Relaxed crystal structures

YBO3 (Cmcm), relaxed in r2SCAN:
{"group": "Cmcm", "cell": {"a": 3.563, "b": 8.364, "c": 8.216}, "sites": [["Y", "4a", 0, 0, 0], ["B", "4c", 0, 0.2809, 0.25], ["O", "4c", 0, 0.1179, 0.25], ["O", "8f", 0, 0.3622, 0.1034]]}

YBO3 (Cm), relaxed in r2SCAN:
{"group": "Cm", "cell": {"a": 6.495, "b": 11.293, "c": 4.908, "beta": 116.23}, "sites": [["Y", "2a", 0.8333, 0, 0.5], ["Y", "4b", 0.3401, 0.1676, 0.5174], ["B", "2a", 0.2483, 0, 0.0166], ["B", "4b", 0.8847, 0.1211, 0.0176], ["O", "2a", 0.7856, 0, 0.0025], ["O", "4b", 0.1148, 0.1077, 0.0192], ["O", "2a", 0.4575, 0, 0.2975], ["O", "2a", 0.2643, 0, 0.7294], ["O", "4b", 0.9212, 0.1725, 0.3052], ["O", "4b", 0.7353, 0.1808, 0.7408]]}

Y2(PO4)F3 (P21/m), relaxed in r2SCAN:
{"group": "P2_1/m", "cell": {"a": 7.064, "b": 6.948, "c": 6.016, "beta": 88.19}, "sites": [["Y", "2e", 0.0068, 0.25, 0.8562], ["Y", "2e", 0.4658, 0.25, 0.561], ["P", "2e", -0.032, 0.25, 0.3599], ["O", "4f", -0.0361, 0.0778, 0.1982], ["O", "2e", 0.1459, 0.25, 0.4987], ["O", "2e", 0.8057, 0.25, 0.5372], ["F", "4f", 0.4695, 0.0332, 0.2947], ["F", "2e", 0.2997, 0.25, 0.8862]]}

Y2O(PO4)F (Cc), relaxed in r2SCAN:
{"group": "Cc", "cell": {"a": 12.381, "b": 4.41, "c": 8.262, "beta": 112.63}, "sites": [["Y", "4a", 0.166, 0.4779, 0.083], ["Y", "4a", 0.8335, 0.5316, 0.9357], ["P", "4a", -0.0002, 0.0532, 0.258], ["O", "4a", 0.2489, 0.9313, 0.1407], ["F", "4a", 0.7546, 0.0592, 0.8782], ["O", "4a", 0.0038, 0.2686, 0.1118], ["O", "4a", -0.0009, 0.7389, 0.9089], ["O", "4a", 0.1067, 0.8437, 0.3228], ["O", "4a", 0.8877, 0.1347, 0.6866]]}
